Relaxed surfaces of Ca5Ge3H (I4/mcm)

Miller indices refer to the conventional cell with roughly a = 7.7 Å, c = 14.6 Å. A slab's termination, or an adsorbate's site, needn't be the most stable one. Unless it was free, the lattice is the bulk crystal's, which may come from another functional.

A (001) slab (20 Ca, 12 Ge and 4 H atoms, net moment 2.9 μB), relaxed in r2SCAN with the first 14 atoms held:
36
Lattice="7.6921 0 0 0 7.6921 0 0 0 27.3851" pbc="T T F"
Ge 0 0 11.146
H 3.846 0 11.146
H 0 3.846 11.146
Ge 3.846 3.846 11.146
Ca 2.564 1.282 12.603
Ca 6.41 2.564 12.603
Ca 1.282 5.128 12.603
Ca 5.128 6.41 12.603
Ca 0 0 14.782
Ge 4.739 0.893 14.782
Ge 0.893 2.953 14.782
Ca 3.846 3.846 14.782
Ge 6.799 4.739 14.782
Ge 2.953 6.799 14.782
Ca 0 0 7.264
Ca 3.846 3.846 7.264
Ge 3.022 0.824 7.56
Ge 6.868 3.022 7.56
Ge 0.824 4.671 7.56
Ge 4.671 6.868 7.56
Ca 5.192 1.346 9.688
Ca 1.346 2.5 9.688
Ca 6.346 5.192 9.688
Ca 2.5 6.346 9.688
Ca 2.566 1.28 16.873
Ca 6.412 2.566 16.873
Ca 1.28 5.126 16.873
Ca 5.126 6.412 16.873
H 3.846 0 18.438
H 0 3.846 18.438
Ge 0 0 18.537
Ge 3.846 3.846 18.537
Ca 5.146 1.3 19.826
Ca 1.3 2.546 19.826
Ca 6.392 5.146 19.826
Ca 2.546 6.392 19.826

A (112) slab (30 Ca, 18 Ge and 6 H atoms, net moment 0.1 μB), relaxed in r2SCAN:
54
Lattice="9.0808 0 0 0 10.8783 0 0 0 28.0865" pbc="T T F"
H 4.426 2.837 7.527
Ca 0.321 0.013 7.9
Ca 2.239 3.117 8.213
Ca 5.493 0.934 8.43
Ca 5.688 4.557 8.458
Ge 8.168 2.631 8.558
Ge 7.447 9.377 9.545
Ge 2.801 10.843 9.614
Ge 7.43 6.904 9.665
Ca 1.202 7.918 9.673
Ca 4.639 8.164 9.845
Ge 3.058 5.452 9.879
Ge 6.697 2.679 10.644
Ca 0.09 4.539 10.866
Ca 0.103 0.943 11.086
Ca 3.552 2.679 11.334
Ca 5.75 5.416 11.829
H 1.276 2.742 11.851
H 1.266 8.128 11.915
Ca 5.873 10.859 11.88
Ca 8.096 8.129 12.47
Ca 2.457 6.313 12.818
Ca 2.469 9.947 12.75
Ge 4.96 8.167 13.004
Ca 7.013 2.744 13.888
Ge 4.194 1.401 14.043
Ge 4.194 3.962 14.043
Ge 8.734 5.432 14.043
Ge 8.734 10.865 14.043
Ca 1.375 2.744 14.199
Ge 3.428 8.167 15.083
Ca 5.931 6.313 15.268
Ca 5.919 9.947 15.336
Ca 0.292 8.129 15.616
H 7.112 2.742 16.235
H 7.122 8.128 16.172
Ca 2.515 10.859 16.207
Ca 2.638 5.416 16.258
Ca 4.836 2.679 16.753
Ca 8.285 0.943 17
Ca 8.298 4.539 17.221
Ge 1.691 2.679 17.442
Ge 5.33 5.452 18.208
Ca 3.749 8.164 18.241
Ge 0.958 6.904 18.421
Ca 7.186 7.918 18.414
Ge 0.941 9.377 18.542
Ge 5.587 10.843 18.473
Ge 0.22 2.631 19.528
Ca 2.7 4.557 19.629
Ca 2.895 0.934 19.656
Ca 6.149 3.117 19.874
Ca 8.067 0.013 20.187
H 3.962 2.837 20.56

A (102) slab (40 Ca, 24 Ge and 8 H atoms, net moment 1.9 μB), relaxed in r2SCAN:
72
Lattice="7.6921 0 0 0 21.1703 0 0 0 24.3503" pbc="T T F"
Ge 1.03 2.795 7.642
Ge 6.662 13.38 7.642
Ca 6.462 10.238 7.697
Ca 1.231 20.823 7.697
Ca 2.304 5.747 8.017
Ca 5.388 16.332 8.017
H 3.656 7.57 8.095
H 4.036 18.155 8.095
Ca 3.888 2.379 8.431
Ca 2.36 9.395 8.443
Ca 3.804 12.964 8.431
Ca 5.332 19.98 8.443
Ge 7.676 7.579 8.591
Ge 0.016 18.165 8.591
Ge 6.822 1.593 8.716
Ge 0.87 12.178 8.716
Ca 6.637 4.688 8.989
Ca 1.055 15.273 8.989
Ge 3.016 0.071 10.118
Ca 4.992 7.571 10.058
Ge 4.676 10.656 10.118
Ca 2.7 18.156 10.058
Ca 1.286 2.692 10.74
Ge 3.846 4.654 10.662
Ca 6.407 13.277 10.74
Ge 3.847 15.239 10.662
Ca 7.655 9.872 10.855
Ca 0.037 20.457 10.855
H 0.054 4.622 10.976
H 7.638 15.208 10.976
Ca 1.287 6.63 11.166
Ca 6.405 17.215 11.166
Ca 5.196 1.779 11.54
Ge 2.889 9.35 11.45
Ca 2.496 12.364 11.54
Ge 4.803 19.935 11.45
Ca 6.342 4.822 12.81
Ca 1.35 15.408 12.81
Ge 6.735 7.837 12.9
Ge 0.957 18.422 12.9
Ca 5.133 10.557 13.185
Ca 2.559 21.142 13.185
H 3.792 1.979 13.375
H 3.9 12.564 13.375
Ca 3.809 7.315 13.495
Ca 3.883 17.9 13.495
Ca 2.561 3.909 13.611
Ca 5.132 14.495 13.611
Ge 0 1.947 13.688
Ge 0 12.532 13.688
Ge 0.83 6.531 14.232
Ge 6.862 17.116 14.232
Ca 1.146 9.616 14.292
Ca 6.546 20.201 14.292
Ca 4.901 1.914 15.361
Ca 2.791 12.499 15.361
Ge 4.716 5.009 15.634
Ge 2.976 15.594 15.634
Ge 3.83 9.607 15.76
Ge 3.863 20.192 15.76
Ca 7.65 4.222 15.919
Ca 6.206 7.792 15.908
Ca 0.042 14.808 15.919
Ca 1.486 18.377 15.908
Ca 1.542 0.855 16.333
H 7.502 9.617 16.256
Ca 6.15 11.44 16.333
H 0.19 20.202 16.256
Ge 2.816 3.807 16.709
Ca 2.615 6.949 16.654
Ge 4.876 14.392 16.709
Ca 5.077 17.534 16.654

A (100) slab (30 Ca, 18 Ge and 6 H atoms, net moment 5.4 μB), relaxed in r2SCAN:
54
Lattice="7.6921 0 0 0 14.5433 0 0 0 25.2767" pbc="T T F"
Ca 2.372 2.343 7.741
Ca 5.32 4.928 7.741
Ca 5.32 9.615 7.741
Ca 2.372 12.2 7.741
Ge 4.439 0 7.805
Ge 3.253 7.272 7.805
Ca 7.407 0 8.72
Ca 0.285 7.272 8.72
H 3.846 3.636 8.757
H 3.846 10.907 8.757
Ge 0 3.636 8.927
Ge 0 10.907 8.927
Ge 2.743 0 9.643
Ge 4.95 7.272 9.643
Ca 5.081 2.147 10.119
Ca 2.611 5.124 10.119
Ca 2.611 9.419 10.119
Ca 5.081 12.396 10.119
Ca 1.237 2.143 11.374
Ca 6.455 5.129 11.374
Ca 6.455 9.414 11.374
Ca 1.237 12.401 11.374
Ge 6.76 0 11.712
Ge 0.932 7.272 11.712
Ca 3.846 0 12.638
H 0 3.636 12.638
Ge 3.846 3.636 12.638
Ca 3.846 7.272 12.638
H 0 10.907 12.638
Ge 3.846 10.907 12.638
Ge 0.932 0 13.564
Ge 6.76 7.272 13.564
Ca 6.455 2.143 13.903
Ca 1.237 5.129 13.903
Ca 1.237 9.414 13.903
Ca 6.455 12.401 13.903
Ca 2.611 2.147 15.158
Ca 5.081 5.124 15.158
Ca 5.081 9.419 15.158
Ca 2.611 12.396 15.158
Ge 4.95 0 15.633
Ge 2.743 7.272 15.633
Ge 0 3.636 16.35
Ge 0 10.907 16.35
H 3.846 3.636 16.519
H 3.846 10.907 16.519
Ca 0.285 0 16.557
Ca 7.407 7.272 16.557
Ge 3.253 0 17.471
Ca 5.32 2.343 17.536
Ca 2.372 4.928 17.536
Ge 4.439 7.272 17.471
Ca 2.372 9.615 17.536
Ca 5.32 12.2 17.536

A (211) slab (40 Ca, 24 Ge and 8 H atoms, net moment 2.6 μB), relaxed in r2SCAN with the first 28 atoms held:
72
Lattice="9.0808 0 0 -0.6929 14.1534 0 0 0 28.3036" pbc="T T F"
Ge 6.695 3.99 11.754
Ge 4.194 7.562 11.873
Ca 3.536 4.532 11.979
H 1.283 5.066 12.202
Ge 5.476 12.143 12.202
Ca 5.708 1.154 12.538
Ca 8.273 10.59 12.537
Ca 0 0 13.039
Ca 7.024 6.941 12.982
Ca 1.364 7.213 13.096
Ca 0.115 3.563 13.541
Ca 2.68 12.999 13.54
Ge 2.911 2.011 13.876
H 7.105 9.087 13.876
Ca 4.852 9.622 14.098
Ge 4.194 6.591 14.205
Ge 1.693 10.164 14.324
Ca 5.823 4.021 14.713
Ge 0.179 12.032 15.102
Ge 7.452 1.451 15.22
Ca 6.101 12.574 15.327
Ge 8.734 6.032 15.55
H 3.848 13.108 15.55
Ca 2.45 4.479 15.885
Ca 8.273 9.196 15.885
Ca 1.201 0.829 16.33
Ca 4.621 1.102 16.443
Ca 2.565 8.042 16.387
Ge 4.698 8.368 7.67
Ca 0.581 2.47 8.074
Ca 4.343 2.063 8.422
Ge 3.406 10.059 8.404
Ge 1.032 13.872 8.582
Ca 0.316 10.764 8.694
H 7.242 11.312 8.958
Ge 2.692 4.299 9.052
Ge 6.975 3.157 9.252
Ca 5.527 5.815 9.333
Ca 2.288 7.247 9.275
Ca 3.61 12.876 9.797
Ca 7.343 13.394 9.84
Ca 6.063 9.699 10.15
Ca 0.038 5.087 10.337
H 4.455 0.935 10.413
Ge -0.26 8.231 10.574
Ge 0.942 12.704 10.929
Ca 2.282 1.543 10.966
Ge 8.322 2.117 11.045
Ca 2.534 10.081 11.437
Ca 2.636 11.576 16.82
Ca 5.888 6.826 16.883
H 1.273 2.993 17.213
Ca 8.053 3.503 17.321
Ge 5.514 10.049 17.326
Ge 7.45 0.41 17.667
Ge 4.917 4 17.748
Ca 8.43 12.029 17.919
Ge 3.467 5.975 18.644
Ge 0.937 9.522 18.675
Ca 0.416 6.435 18.757
Ge 2.279 14.123 19.011
Ca 2.319 3.205 19.198
H 7.221 7.024 19.181
Ca 5.006 12.413 19.182
Ca 3.645 8.831 19.516
Ca 7.327 9.217 19.558
Ca 5.745 1.84 19.68
Ca 0.153 0.703 20.082
Ca 6.09 5.351 20.12
Ge 8.435 3.541 20.319
Ca 1.746 11.653 20.564
H 3.866 10.88 20.657

A (301) slab (50 Ca, 30 Ge and 10 H atoms, net moment 6.9 μB), relaxed in r2SCAN with the first 39 atoms held:
90
Lattice="7.6921 0 0 -3.8461 22.1514 0 0 0 28.9085" pbc="T T F"
Ca 6.41 4.571 11.804
Ca 5.128 11.955 11.804
Ge 2.953 14.167 11.799
Ca 0 21.484 12.182
Ge 0.893 6.649 12.565
Ca -1.282 8.861 12.56
Ca -2.564 16.245 12.561
H 0 2.913 12.814
Ge 3.846 2.913 12.814
Ca 1.282 11.732 13.066
Ca 2.564 19.116 13.067
Ge -2.953 21.329 13.062
Ca 3.846 6.493 13.445
Ca 6.41 1.255 13.823
Ge -0.893 13.81 13.828
Ca 1.282 16.022 13.823
H 0 10.074 14.076
Ge 3.846 10.074 14.076
Ca 1.282 4.126 14.329
Ge -0.893 6.338 14.325
Ca -1.282 18.893 14.329
Ca 3.846 13.655 14.707
Ca 2.564 1.032 15.085
Ca 1.282 8.416 15.086
Ge 0.893 20.971 15.09
H 0 17.235 15.339
Ge 3.846 17.235 15.339
Ca 5.128 3.903 15.591
Ca -1.282 11.287 15.592
Ge 0.893 13.5 15.587
Ca 3.846 20.816 15.97
Ca 5.128 8.193 16.348
Ca -1.282 15.577 16.348
Ge 2.953 5.981 16.353
Ge 0 2.245 16.601
H 3.846 2.245 16.601
Ge -0.893 20.661 16.85
Ca 2.564 11.064 16.854
Ca 1.282 18.448 16.854
Ge 4.543 0.382 7.568
Ca 2.452 2.592 7.766
Ca 5.326 5.033 8.212
Ca 7.469 0.474 8.364
Ge 3.256 7.317 8.674
Ca 5.329 9.644 9.002
H 3.86 3.647 9.082
Ge 0.007 3.567 9.168
Ge -1.128 22.066 9.177
Ca 1.06 20.049 9.33
Ca 2.419 12.205 9.489
Ca 0.281 7.163 9.597
Ge 4.569 14.39 9.893
Ca 5.047 1.951 10.167
H 3.865 10.718 10.255
Ca 2.576 16.666 10.264
Ge 0.03 10.698 10.411
Ge 4.952 7.018 10.495
Ca 2.603 4.851 10.611
Ca -2.424 19.594 10.61
Ca -0.207 14.379 10.87
Ge 2.936 21.571 11.165
Ca 1.256 1.668 11.337
Ca 2.621 9.022 11.315
Ge 0.08 17.893 11.475
H 3.932 17.923 11.48
Ca -0.114 5.947 17.19
Ca 5.132 0.505 17.501
Ca 2.635 15.306 17.547
Ge 0.055 9.402 17.747
Ge 4.939 13.119 17.656
H 3.886 9.413 17.923
Ca 2.653 3.387 18.092
Ca -2.57 18.271 18.108
Ge 4.668 5.708 18.264
Ca 0.28 13.06 18.563
Ca 2.491 7.869 18.683
Ca 1.161 0.393 18.907
Ge 2.757 20.263 18.899
Ge 0.012 16.495 18.971
Ca 5.366 10.501 19.148
H 3.847 16.544 19.147
Ca 6.143 3.163 19.327
Ge 3.259 12.794 19.473
Ca -0.276 20.266 19.854
Ca -2.389 15.102 19.961
Ge 3.897 1.194 20.099
H -0.129 1.694 20.361
Ca 2.348 17.628 20.367
Ge -3.275 19.905 20.707
Ca 6.376 0.093 21.275

A (312) slab (50 Ca, 30 Ge and 10 H atoms, net moment 0.9 μB), relaxed in r2SCAN:
90
Lattice="9.0808 0 0 -3.9508 20.5394 0 0 0 26.5541" pbc="T T F"
Ca 2.329 4.118 7.731
Ge 0.009 6.032 7.88
Ca 4.566 0.489 7.953
Ge 0.018 11.587 8.226
Ca -0.932 8.845 8.365
Ca 6.11 12.045 8.393
H 1.246 2.48 8.619
Ca -3.314 18.174 8.619
Ca 2.646 7.6 8.713
H 3.949 12.649 8.71
Ge 3.439 20.156 8.664
Ca 8.085 2.617 8.889
Ge -2.482 15.155 8.907
Ca 6.117 6.093 9.018
Ge 4.959 3.241 9.107
Ca 2.627 11.064 9.595
Ca 0.284 14.149 9.675
Ge 5.337 9.194 9.754
Ca 1.671 18.074 9.886
Ca 3.952 14.47 10.018
Ge -0.975 19.59 10.014
Ge 3.484 5.05 10.286
Ca 2.451 2.088 10.593
H 0.675 16.176 10.747
Ca 0.308 5.348 10.753
Ge -2.367 13.735 10.936
Ca 5.891 0.893 11.038
H 7.125 5.911 11.019
Ge 0.879 8.448 10.994
Ca -0.682 11.145 11.076
Ca -1.608 16.747 11.336
Ca -3.826 20.188 11.321
Ge 4.315 17.172 11.45
Ca 5.913 4.244 12.024
Ca 3.739 7.64 12.04
Ge -0.363 2.656 12.118
Ge 2.153 12.925 12.114
Ca 7.168 7.927 12.183
Ca 4.972 11.308 12.218
Ge 2.79 18.915 12.604
Ca 1.79 15.994 12.832
Ca -0.38 19.461 12.98
Ge 0.926 7.109 13.162
Ca 2.565 4.508 13.277
H 3.822 9.627 13.252
Ca 5.13 14.778 13.277
H -2.643 19.929 13.302
Ge 4.204 1.908 13.392
Ca 1.559 10.095 13.575
Ca -0.611 13.562 13.722
Ge -1.611 10.641 13.95
Ca 5.288 18.248 14.336
Ca 7.042 1.089 14.371
Ge 5.493 6.36 14.436
Ge -0.974 16.63 14.44
Ca 1.391 1.376 14.514
Ca -0.783 4.773 14.53
Ge 5.945 12.384 15.104
Ca 5.005 9.368 15.233
Ca 2.787 12.809 15.218
H 7.086 3.105 15.535
Ca -0.761 8.123 15.516
Ca 1.861 18.411 15.478
Ge 4.251 0.568 15.561
Ge 3.547 15.821 15.618
Ca 4.822 3.668 15.801
H 0.504 13.38 15.808
Ca 2.679 6.929 15.961
Ge 1.646 3.966 16.268
Ge 2.154 9.966 16.54
Ca -2.773 15.086 16.537
Ca -0.492 11.482 16.668
Ge 4.924 20.362 16.8
Ca 0.895 15.407 16.879
Ca -1.448 18.492 16.959
Ge 0.171 5.775 17.447
Ca 8.094 2.924 17.536
Ge 3.662 14.401 17.647
Ca 6.126 6.4 17.665
Ca 2.484 1.416 17.842
H -2.77 16.907 17.844
H 3.884 6.537 17.935
Ge 6.821 9.399 17.891
Ca 4.493 11.382 17.935
Ca 6.062 0.171 18.189
Ca 4.15 17.511 18.162
Ge 1.161 17.969 18.328
Ca 0.564 8.527 18.602
Ge 5.121 2.984 18.674
Ca 2.801 4.898 18.823

A (312) slab (50 Ca, 30 Ge and 10 H atoms, net moment 11.2 μB), relaxed in r2SCAN:
90
Lattice="9.0808 0 0 -3.9508 20.5394 0 0 0 26.7103" pbc="T T F"
Ca 1.581 6.073 7.792
Ca 2.365 9.962 7.773
Ge -0.047 11.616 7.982
Ge 0.239 17.092 8.37
Ge 7.793 5.445 8.469
H 1.347 8.141 8.511
Ca -0.87 14.452 8.601
Ca -2.885 17.656 8.564
Ca 0.412 2.94 8.766
Ca -1.028 8.584 8.911
Ca 2.551 13.418 8.881
H 4.043 18.295 8.878
Ge 1.575 0.148 8.979
Ge 4.888 9.157 9.191
Ca 6.093 11.95 9.23
Ca 5.635 3.288 9.771
Ca 0.362 19.788 9.8
Ca 2.762 16.75 9.88
Ge 2.842 4.703 9.969
Ge 5.419 14.926 9.981
Ca 4.023 20.14 10.144
Ge 3.458 10.873 10.397
Ca 5.602 6.506 10.552
H 4.629 1.383 10.732
Ca 2.42 7.91 10.72
Ca 0.306 11.266 10.911
Ge -2.306 19.405 11.104
H -1.96 11.726 11.229
Ca -0.614 16.849 11.231
Ca 0.023 5.41 11.291
Ge 0.945 14.251 11.256
Ca 2.354 1.891 11.367
Ge 8.168 2.373 11.458
Ge -0.305 8.475 12.119
Ca 5.937 9.925 12.091
Ca 3.77 13.435 12.227
Ge 2.214 18.704 12.269
Ca 5.089 17.073 12.449
Ge 6.627 4.155 12.534
Ca -1.855 13.698 12.522
Ca 5.715 1.229 12.868
Ca 3.529 4.674 12.93
H 1.24 5.137 13.264
Ge 4.183 7.644 13.261
Ca 0 0 13.355
Ca 2.565 10.27 13.355
Ge 0.947 12.895 13.45
H 3.89 15.402 13.446
Ca 1.601 15.866 13.78
Ca -0.585 19.31 13.842
Ca 6.985 6.841 14.189
Ge -1.497 16.385 14.177
Ca 0.041 3.466 14.261
Ge 2.916 1.835 14.441
Ca 1.36 7.105 14.484
Ca -0.807 10.614 14.619
Ge 5.435 12.065 14.592
Ge -3.038 18.166 15.253
Ca 2.776 18.648 15.344
Ca 5.107 15.129 15.42
Ca 5.744 3.69 15.479
Ge 4.185 6.288 15.454
H 7.09 8.814 15.481
Ge 7.436 1.134 15.606
Ca 4.824 9.274 15.799
Ca 2.71 12.629 15.99
H 0.501 19.156 15.979
Ca -0.472 14.033 16.158
Ge 1.672 9.667 16.313
Ca 1.107 0.399 16.566
Ge -0.289 5.613 16.729
Ge 2.288 15.836 16.741
Ca 2.368 3.79 16.83
Ca 4.769 0.752 16.91
Ca -0.505 17.251 16.939
Ca -0.963 8.59 17.48
Ge 0.242 11.382 17.519
Ge 3.555 20.392 17.731
H 1.087 2.244 17.832
Ca 2.579 7.122 17.829
Ca 6.158 11.956 17.799
Ca 4.718 17.599 17.945
Ca 8.015 2.884 18.146
Ca 6 6.087 18.109
H 3.783 12.398 18.199
Ge -2.663 15.094 18.241
Ge 4.891 3.447 18.34
Ge 5.177 8.924 18.729
Ca 2.765 10.577 18.937
Ca 3.549 14.466 18.919
